Relaxed point defects in SnZr8N4Al2Pb3Mg (P3m1)

Each is one defect in a periodic cell, named by the atoms that it adds and removes. Nearby atoms may have rearranged, and its site needn't be the most stable one. Unless it was free, the lattice is the bulk crystal's, which may come from another functional.

One interstitial He atom (Al8HeMg4N16Pb12Sn4Zr32), relaxed in r2SCAN with the lattice free:
77
Lattice="-3.2875 -5.6941 -0.0002 -6.575 0 0 0 0 -38.7801" pbc="T T T"
Sn -8.218 -2.849 -38.764
Sn -4.929 -2.849 -38.764
Sn -6.573 -0.001 -38.764
Sn -3.286 -0.001 -38.763
Zr -6.573 -3.797 -36.344
Zr -3.286 -3.798 -36.344
Zr -4.93 -0.951 -36.344
Zr -1.641 -0.951 -36.344
N -8.217 -4.747 -35.059
N -4.93 -4.747 -35.059
N -6.573 -1.9 -35.057
N -3.286 -1.899 -35.059
Zr -8.217 -2.849 -33.811
Zr -4.93 -2.849 -33.811
Zr -6.573 -0.002 -33.811
Zr -3.286 -0.002 -33.813
Al -6.573 -3.801 -31.5
Al -3.286 -3.798 -31.499
Al -4.927 -0.949 -31.5
Al -1.645 -0.949 -31.5
Zr -8.214 -2.847 -29.192
Zr -4.933 -2.847 -29.192
Zr -6.573 -0.006 -29.192
Zr -3.286 -0.002 -29.184
N -8.219 -4.746 -27.938
N -4.927 -4.746 -27.938
N -6.573 -1.9 -27.927
N -3.286 -1.902 -27.938
Zr -6.573 -3.804 -26.655
Zr -3.286 -3.798 -26.697
Zr -4.924 -0.948 -26.655
Zr -1.648 -0.948 -26.655
Pb -8.214 -2.847 -24.146
Pb -4.933 -2.847 -24.146
Pb -6.573 -0.005 -24.146
Pb -3.286 -0.002 -24.099
Mg -3.286 -3.799 -21.581
Mg -6.573 -3.769 -21.541
Mg -4.955 -0.966 -21.542
Mg -1.617 -0.966 -21.542
Pb -8.2 -4.758 -19.103
Pb -4.946 -4.758 -19.103
Pb -3.286 -1.881 -19.104
Pb -6.573 -1.903 -17.626
He -3.286 -3.798 -16.885
Pb -3.286 -0.001 -14.79
Pb -8.206 -2.841 -14.651
Pb -4.941 -2.841 -14.651
Pb -6.573 -0.014 -14.651
Zr -3.286 -3.797 -12.063
Zr -6.573 -3.806 -12.04
Zr -4.922 -0.946 -12.04
Zr -1.65 -0.946 -12.04
N -8.219 -4.745 -10.799
N -4.928 -4.745 -10.799
N -6.573 -1.899 -10.813
N -3.286 -1.901 -10.799
Zr -8.217 -2.848 -9.539
Zr -4.929 -2.848 -9.539
Zr -6.573 -0.001 -9.539
Zr -3.286 -0.001 -9.526
Al -6.573 -3.79 -7.237
Al -3.286 -3.797 -7.24
Al -4.936 -0.954 -7.237
Al -1.636 -0.954 -7.237
Zr -8.217 -2.848 -4.937
Zr -4.929 -2.848 -4.937
Zr -6.573 -0.001 -4.937
Zr -3.286 -0.001 -4.94
N -8.216 -4.747 -3.686
N -4.931 -4.747 -3.686
N -6.573 -1.899 -3.688
N -3.286 -1.898 -3.686
Zr -6.573 -3.797 -2.405
Zr -3.286 -3.797 -2.405
Zr -4.93 -0.95 -2.405
Zr -1.642 -0.95 -2.405
